Relaxed structures: P4/mmm FePd(001) on R-3c LaAlO3(01-12)

4 cells of FePd(001) on 1 of LaAlO3(01-12), with [010] along [01-1-1]; the film is strained by −0.9% and −1.1% in the plane and +1.1% along its normal. The learned potential PET-MAD placed the film on the substrate, for up to three pairs of terminations. DFT then relaxed up to 6 Å on each side of the interface, with the rest of the substrate held and the rest of the film rigid, and the same atoms of each slab alone.

The interface (10 Al, 16 Fe, 10 La, 30 O and 16 Pd atoms), relaxed in r2SCAN+rVV10:
82
Lattice="5.3394 0 0 0 5.3496 0 0 0 48" pbc="T T F"
O 5.307 0.325 7.117
La 5.307 2.429 7.39
O 1.272 3.896 8.91
O 3.967 3.921 8.901
Al 5.299 5.266 8.91
O 1.316 1.389 9.151
O 3.975 1.41 9.153
Al 2.634 2.71 9.234
La 2.624 0.03 10.85
O 5.309 5.194 10.881
La 5.296 2.684 10.975
O 2.642 2.849 11.003
O 3.899 1.262 12.723
O 1.229 1.413 12.723
Al 5.309 0 12.829
Al 2.639 2.675 12.829
O 4.049 3.937 12.935
O 1.38 4.087 12.935
La 2.644 0 14.719
O 5.314 0.15 14.719
O 2.644 2.524 14.719
La 5.314 2.675 14.719
O 1.239 3.937 16.502
O 3.909 4.087 16.502
Al 5.319 0 16.608
Al 2.649 2.675 16.608
O 1.39 1.262 16.715
O 4.06 1.413 16.715
La 2.654 0 18.498
La 5.324 2.675 18.498
O 2.654 2.825 18.498
O 5.324 5.199 18.498
O 3.919 1.262 20.281
O 1.249 1.413 20.281
Al 2.661 2.682 20.366
Al 5.329 5.345 20.392
O 4.071 3.942 20.478
O 1.401 4.095 20.494
O 2.665 2.557 22.229
La 0.002 2.67 22.227
O 5.326 0.107 22.316
La 2.672 5.34 22.371
Al 2.669 2.66 24.02
O 1.313 3.953 24.112
O 4.004 3.972 24.121
O 1.334 1.389 24.223
O 4.022 1.407 24.224
Al 5.338 0.015 24.253
La 0.001 2.68 25.784
O 0.011 5.308 26.206
Fe 1.382 0.003 27.729
Fe 4.026 5.325 27.74
Fe 1.555 2.674 28.171
Fe 3.895 2.668 28.197
Pd 0.047 1.306 29.786
Pd 0.052 4.032 29.792
Pd 2.714 1.277 29.89
Pd 2.718 4.044 29.904
Fe 1.368 2.667 31.718
Fe 4.064 2.667 31.718
Fe 1.362 5.342 31.758
Fe 4.071 5.344 31.755
Pd 0.047 1.331 33.62
Pd 2.717 1.331 33.62
Pd 0.047 4.006 33.62
Pd 2.717 4.006 33.62
Fe 1.382 2.669 35.502
Fe 4.052 2.669 35.502
Fe 1.382 5.343 35.502
Fe 4.052 5.343 35.502
Pd 0.047 1.331 37.383
Pd 2.717 1.331 37.383
Pd 0.047 4.006 37.383
Pd 2.717 4.006 37.383
Fe 1.382 2.669 39.265
Fe 4.052 2.669 39.265
Fe 1.382 5.343 39.265
Fe 4.052 5.343 39.265
Pd 0.047 1.331 41.147
Pd 2.717 1.331 41.147
Pd 0.047 4.006 41.147
Pd 2.717 4.006 41.147

The strained slab of P4/mmm FePd(001) alone (16 Fe and 16 Pd atoms), relaxed in r2SCAN+rVV10:
32
Lattice="5.3394 0 0 0 5.3496 0 0 0 26.88" pbc="T T F"
Fe 1.332 0.009 6.867
Fe 4.001 0.009 6.867
Fe 1.332 2.684 6.867
Fe 4.001 2.684 6.867
Pd 2.667 1.346 8.729
Pd 5.336 1.346 8.729
Pd 2.667 4.021 8.729
Pd 5.336 4.021 8.729
Fe 1.332 0.009 10.62
Fe 4.001 0.009 10.62
Fe 1.332 2.684 10.62
Fe 4.001 2.684 10.62
Pd 2.667 1.346 12.499
Pd 5.336 1.346 12.499
Pd 2.667 4.021 12.499
Pd 5.336 4.021 12.499
Fe 1.332 0.009 14.381
Fe 4.001 0.009 14.381
Fe 1.332 2.684 14.381
Fe 4.001 2.684 14.381
Pd 2.667 1.346 16.262
Pd 5.336 1.346 16.262
Pd 2.667 4.021 16.262
Pd 5.336 4.021 16.262
Fe 1.332 0.009 18.144
Fe 4.001 0.009 18.144
Fe 1.332 2.684 18.144
Fe 4.001 2.684 18.144
Pd 2.667 1.346 20.026
Pd 5.336 1.346 20.026
Pd 2.667 4.021 20.026
Pd 5.336 4.021 20.026

The interface (10 Al, 16 Fe, 10 La, 30 O and 16 Pd atoms), relaxed in r2SCAN+rVV10:
82
Lattice="5.3394 0 0 0 5.3496 0 0 0 48" pbc="T T F"
O 5.307 0.325 6.872
La 5.307 2.429 7.145
O 1.272 3.896 8.665
O 3.967 3.921 8.655
Al 5.299 5.266 8.665
O 1.316 1.389 8.906
O 3.975 1.41 8.908
Al 2.634 2.71 8.989
La 2.624 0.03 10.604
O 5.309 5.194 10.636
La 5.296 2.684 10.73
O 2.642 2.849 10.758
O 3.899 1.262 12.478
O 1.229 1.413 12.478
Al 5.309 0 12.584
Al 2.639 2.675 12.584
O 4.049 3.937 12.69
O 1.38 4.087 12.69
La 2.644 0 14.473
O 5.314 0.15 14.473
O 2.644 2.524 14.473
La 5.314 2.675 14.473
O 1.239 3.937 16.257
O 3.909 4.087 16.257
Al 5.319 0 16.363
Al 2.649 2.675 16.363
O 1.39 1.262 16.469
O 4.06 1.413 16.469
La 2.654 0 18.253
La 5.324 2.675 18.253
O 2.654 2.825 18.253
O 5.324 5.199 18.253
O 3.919 1.262 20.036
O 1.249 1.413 20.036
Al 2.661 2.678 20.119
O 4.068 3.944 20.239
Al 5.328 5.348 20.152
O 1.399 4.093 20.256
O 2.665 2.535 21.972
La 0.002 2.67 21.987
O 5.323 0.126 22.08
La 2.672 5.335 22.13
Al 2.667 2.654 23.752
O 1.322 3.951 23.847
O 3.994 3.964 23.86
Al 5.337 0.024 24.033
O 1.332 1.403 24.008
O 4.016 1.418 24.011
La 5.336 2.728 25.552
O 0.005 5.187 25.915
Pd 1.344 5.197 27.763
Pd 4.037 5.195 27.774
Pd 1.412 2.51 28.073
Pd 4.027 2.507 28.1
Fe 2.705 1.044 29.743
Fe 0.047 1.075 29.748
Fe 0.047 3.947 29.738
Fe 2.706 3.975 29.733
Pd 1.379 2.509 31.585
Pd 4.046 2.509 31.581
Pd 1.376 5.182 31.671
Pd 4.047 5.182 31.664
Fe 0.043 1.17 33.495
Fe 2.713 1.17 33.495
Fe 0.043 3.844 33.495
Fe 2.713 3.844 33.495
Pd 1.378 2.507 35.377
Pd 4.047 2.507 35.377
Pd 1.378 5.182 35.377
Pd 4.047 5.182 35.377
Fe 0.043 1.17 37.258
Fe 2.713 1.17 37.258
Fe 0.043 3.844 37.258
Fe 2.713 3.844 37.258
Pd 1.378 2.507 39.14
Pd 4.047 2.507 39.14
Pd 1.378 5.182 39.14
Pd 4.047 5.182 39.14
Fe 0.043 1.17 41.022
Fe 2.713 1.17 41.022
Fe 0.043 3.844 41.022
Fe 2.713 3.844 41.022

The strained slab of P4/mmm FePd(001) alone (16 Fe and 16 Pd atoms), relaxed in r2SCAN+rVV10:
32
Lattice="5.3394 0 0 0 5.3496 0 0 0 26.88" pbc="T T F"
Pd 1.413 2.447 6.907
Pd 4.083 2.447 6.907
Pd 1.413 5.122 6.907
Pd 4.083 5.122 6.907
Fe 0.078 1.109 8.729
Fe 2.748 1.109 8.729
Fe 0.078 3.784 8.729
Fe 2.748 3.784 8.729
Pd 1.413 2.447 10.628
Pd 4.083 2.447 10.628
Pd 1.413 5.122 10.628
Pd 4.083 5.122 10.628
Fe 0.078 1.109 12.499
Fe 2.748 1.109 12.499
Fe 0.078 3.784 12.499
Fe 2.748 3.784 12.499
Pd 1.413 2.447 14.381
Pd 4.083 2.447 14.381
Pd 1.413 5.122 14.381
Pd 4.083 5.122 14.381
Fe 0.078 1.109 16.262
Fe 2.748 1.109 16.262
Fe 0.078 3.784 16.262
Fe 2.748 3.784 16.262
Pd 1.413 2.447 18.144
Pd 4.083 2.447 18.144
Pd 1.413 5.122 18.144
Pd 4.083 5.122 18.144
Fe 0.078 1.109 20.026
Fe 2.748 1.109 20.026
Fe 0.078 3.784 20.026
Fe 2.748 3.784 20.026
